Relaxed point defects in NbZr4C5 (R-3m)

Each is one defect in a periodic cell, named by the atoms that it adds and removes. Nearby atoms may have rearranged, and its site needn't be the most stable one. Unless it was free, the lattice is the bulk crystal's, which may come from another functional.

One C vacancy (C44Nb9Zr36), relaxed in r2SCAN:
89
Lattice="4.9424 8.5605 0 -9.8848 0 0 -1.6475 0.9512 13.4722" pbc="T T T"
Nb -0.021 5.719 0
Nb -6.449 0.08 0.061
Nb -0.138 0.08 0.061
Nb -3.294 5.545 0.061
C -8.237 0.941 1.228
C -4.933 6.663 1.228
C -1.656 6.663 1.227
C -4.972 0.936 1.253
C -1.621 0.936 1.253
C -6.595 3.808 1.253
C -3.296 3.838 1.253
C 0.006 3.808 1.253
C 1.648 6.652 1.253
Zr -3.294 1.902 2.625
Zr 1.646 4.757 2.642
Zr -3.296 7.61 2.607
Zr -6.594 1.912 2.668
Zr 0.002 1.913 2.669
Zr -4.953 4.755 2.668
Zr -1.637 4.753 2.67
Zr 0.007 7.602 2.67
Zr 3.287 7.603 2.669
C -8.237 2.852 3.991
C -4.945 2.855 4.001
C -1.645 2.857 3.996
C -6.588 5.708 3.991
C -3.294 5.705 3.996
C -0.003 5.709 3.99
C -4.943 8.561 3.995
C -1.645 8.561 3.996
C 1.646 8.556 3.996
Zr -8.239 0.945 5.374
Zr -4.942 0.954 5.364
Zr -1.647 0.951 5.372
Zr -6.588 3.803 5.372
Zr -3.297 3.803 5.364
Zr -0.002 3.803 5.377
Zr -4.938 6.663 5.374
Zr -1.654 6.662 5.371
Zr 1.648 6.661 5.377
C -6.595 1.9 6.74
C -3.29 1.899 6.739
C 0.001 1.903 6.734
C -4.943 4.762 6.74
C -1.643 4.759 6.745
C 1.644 4.758 6.742
C -3.295 7.609 6.728
C 0 7.604 6.745
C 3.295 7.608 6.734
Zr -8.23 2.857 8.083
Zr -4.941 2.853 8.1
Zr -1.656 2.858 8.085
Zr -6.59 5.699 8.083
Zr -3.294 5.696 8.086
Zr -0.002 5.708 8.095
Zr -4.944 8.561 8.111
Zr -1.638 8.565 8.086
Zr 1.639 8.566 8.085
C -8.248 0.944 9.49
C -1.637 0.945 9.489
C -4.943 0.952 9.47
C -6.588 3.804 9.472
C -3.296 3.804 9.47
C 0.001 3.777 9.496
C -4.942 6.671 9.49
C -1.67 6.671 9.495
C 1.672 6.672 9.496
Zr -6.594 1.899 10.814
Zr -3.289 1.899 10.815
Zr -9.884 1.973 10.773
Zr -8.229 4.751 10.836
Zr -4.942 4.761 10.814
Zr -1.654 4.751 10.839
Zr -6.651 7.574 10.773
Zr -3.234 7.574 10.773
Zr 0.001 7.617 10.839
C -8.237 2.848 12.215
C -1.646 2.847 12.214
C -4.942 2.853 12.21
C -6.585 5.71 12.215
C -3.301 5.711 12.213
C 0 5.707 12.22
C -1.654 8.564 12.213
C 1.654 8.562 12.214
Nb -9.885 3.781 13.47
Nb -6.602 3.812 13.458
Nb -3.283 3.811 13.46
Nb -8.217 6.67 13.47
Nb 0.001 9.498 13.46
